Relaxed crystal structures

LaPd5P2 (Immm), relaxed in r2SCAN:
{"group": "Immm", "cell": {"a": 4.143, "b": 6.957, "c": 9.393}, "sites": [["La", "2a", 0, 0, 0], ["Pd", "2d", 0.5, 0, 0.5], ["Pd", "8l", 0, 0.197, 0.3447], ["P", "4j", 0.5, 0, 0.2537]]}

Na3Pd20P6 (Fm-3m), relaxed in r2SCAN:
{"group": "Fm-3m", "cell": {"a": 12.081}, "sites": [["Na", "4a", 0, 0, 0], ["Na", "8c", 0.25, 0.25, 0.25], ["Pd", "32f", 0.3852, 0.3852, 0.3852], ["Pd", "48h", 0, 0.1723, 0.1723], ["P", "24e", 0.2632, 0, 0]]}

CaPd5P2 (Immm), relaxed in r2SCAN:
{"group": "Immm", "cell": {"a": 4.043, "b": 6.951, "c": 9.356}, "sites": [["Ca", "2a", 0, 0, 0], ["Pd", "2d", 0.5, 0, 0.5], ["Pd", "8l", 0, 0.198, 0.3452], ["P", "4j", 0.5, 0, 0.2525]]}

La3Pd4P4 (Immm), relaxed in r2SCAN:
{"group": "Immm", "cell": {"a": 4.201, "b": 4.19, "c": 24.479}, "sites": [["La", "2a", 0, 0, 0], ["La", "4j", 0.5, 0, 0.3504], ["Pd", "4i", 0, 0, 0.2506], ["Pd", "4j", 0.5, 0, 0.0949], ["P", "4i", 0, 0, 0.4528], ["P", "4j", 0.5, 0, 0.1929]]}

Pa3Pd7P4 (C2/m), relaxed in r2SCAN:
{"group": "C2/m", "cell": {"a": 15.193, "b": 4.029, "c": 9.384, "beta": 124.57}, "sites": [["Pa", "2a", 0, 0, 0], ["Pa", "4i", 0.3143, 0, 0.3155], ["Pd", "2c", 0, 0, 0.5], ["Pd", "4i", 0.1699, 0, 0.4383], ["Pd", "4i", 0.3129, 0, 0.9879], ["Pd", "4i", 0.4848, 0, 0.696], ["P", "4i", 0.1049, 0, 0.8221], ["P", "4i", 0.3477, 0, 0.7641]]}
